Relaxed crystal structures

Rb2Ba(CO3)2 (R-3m), relaxed in PBE0:
{"group": "R-3m", "cell": {"a": 5.678, "c": 20.764}, "sites": [["Rb", "6c", 0, 0, 0.2032], ["Ba", "3a", 0, 0, 0], ["C", "6c", 0, 0, 0.4175], ["O", "18h", 0.1306, 0.8694, 0.5825]]}

Na2Mg(CO3)2 (R-3), relaxed in PBE0:
{"group": "R-3", "cell": {"a": 4.934, "c": 16.458}, "sites": [["Na", "6c", 0, 0, 0.1995], ["Mg", "3a", 0, 0, 0], ["C", "6c", 0, 0, 0.4092], ["O", "18f", 0.2142, 0.9255, 0.5895]]}

Li2Mg(CO3)2 (R-3), relaxed in PBE0:
{"group": "R-3", "cell": {"a": 4.704, "c": 16.07}, "sites": [["Li", "6c", 0, 0, 0.2109], ["Mg", "3a", 0, 0, 0], ["C", "6c", 0, 0, 0.4116], ["O", "18f", 0.2586, 0.9749, 0.5877]]}

Li2Mg(CO3)2 (P-1), relaxed in PBE0:
{"group": "P-1", "cell": {"a": 4.762, "b": 4.74, "c": 5.589, "alpha": 107.65, "beta": 85.84, "gamma": 119.97}, "sites": [["Li", "2i", 0.7191, 0.4798, 0.3521], ["Mg", "1a", 0, 0, 0], ["C", "2i", 0.3554, 0.7619, 0.2358], ["O", "2i", 0.0994, 0.7807, 0.2252], ["O", "2i", 0.3302, 0.4891, 0.2649], ["O", "2i", 0.6334, 1.0073, 0.2219]]}

Li2Be(CO3)2 (C2), relaxed in PBE0:
{"group": "C2", "cell": {"a": 7.71, "b": 4.509, "c": 6.024, "beta": 95.82}, "sites": [["Li", "4c", 0.6427, 0.098, 0.338], ["Be", "2a", 0, 0.0123, 0], ["C", "4c", 0.8, 0.6406, 0.2191], ["O", "4c", 0.9396, 0.7895, 0.195], ["O", "4c", 0.8054, 0.4349, 0.3602], ["O", "4c", 0.157, 0.2244, 0.1069]]}

Li2Be(CO3)2 (C2), relaxed in PBE0:
{"group": "C2", "cell": {"a": 6.257, "b": 6.14, "c": 6.321, "beta": 91.03}, "sites": [["Li", "2b", 0, 0.39, 0.5], ["Li", "2b", 0, -0.0404, 0.5], ["Be", "2a", 0, -0.0073, 0], ["C", "4c", 0.2809, 0.2257, 0.2212], ["O", "4c", 0.2029, 0.1464, 0.0536], ["O", "4c", 0.7868, 0.1805, 0.5927], ["O", "4c", 0.9384, 0.8595, 0.2116]]}

Na2Be(CO3)2 (C2), relaxed in PBE0:
{"group": "C2", "cell": {"a": 6.457, "b": 6.368, "c": 6.87, "beta": 91.03}, "sites": [["Na", "2b", 0, 0.42, 0.5], ["Na", "2b", 0, -0.0733, 0.5], ["Be", "2a", 0, -0.015, 0], ["C", "4c", 0.284, 0.214, 0.2042], ["O", "4c", 0.1933, 0.1392, 0.0562], ["O", "4c", 0.7608, 0.1626, 0.6196], ["O", "4c", 0.9304, 0.8491, 0.1857]]}

Li2Mg(CO3)2 (C2), relaxed in PBE0:
{"group": "C2", "cell": {"a": 8.376, "b": 4.57, "c": 6.277, "beta": 96.82}, "sites": [["Li", "4c", 0.6472, 0.11, 0.3464], ["Mg", "2a", 0, 0.0602, 0], ["C", "4c", 0.8098, 0.6592, 0.2393], ["O", "4c", 0.9463, 0.775, 0.2175], ["O", "4c", 0.8014, 0.4393, 0.3592], ["O", "4c", 0.182, 0.282, 0.1427]]}

Li2Mg(CO3)2 (P-3), relaxed in PBE0:
{"group": "P-3", "cell": {"a": 4.772, "c": 6.458}, "sites": [["Li", "2d", "2/3", "1/3", 0.2536], ["Mg", "1a", 0, 0, 0], ["C", "2d", "1/3", "2/3", 0.1919], ["O", "6g", 0.309, 0.3873, 0.192]]}
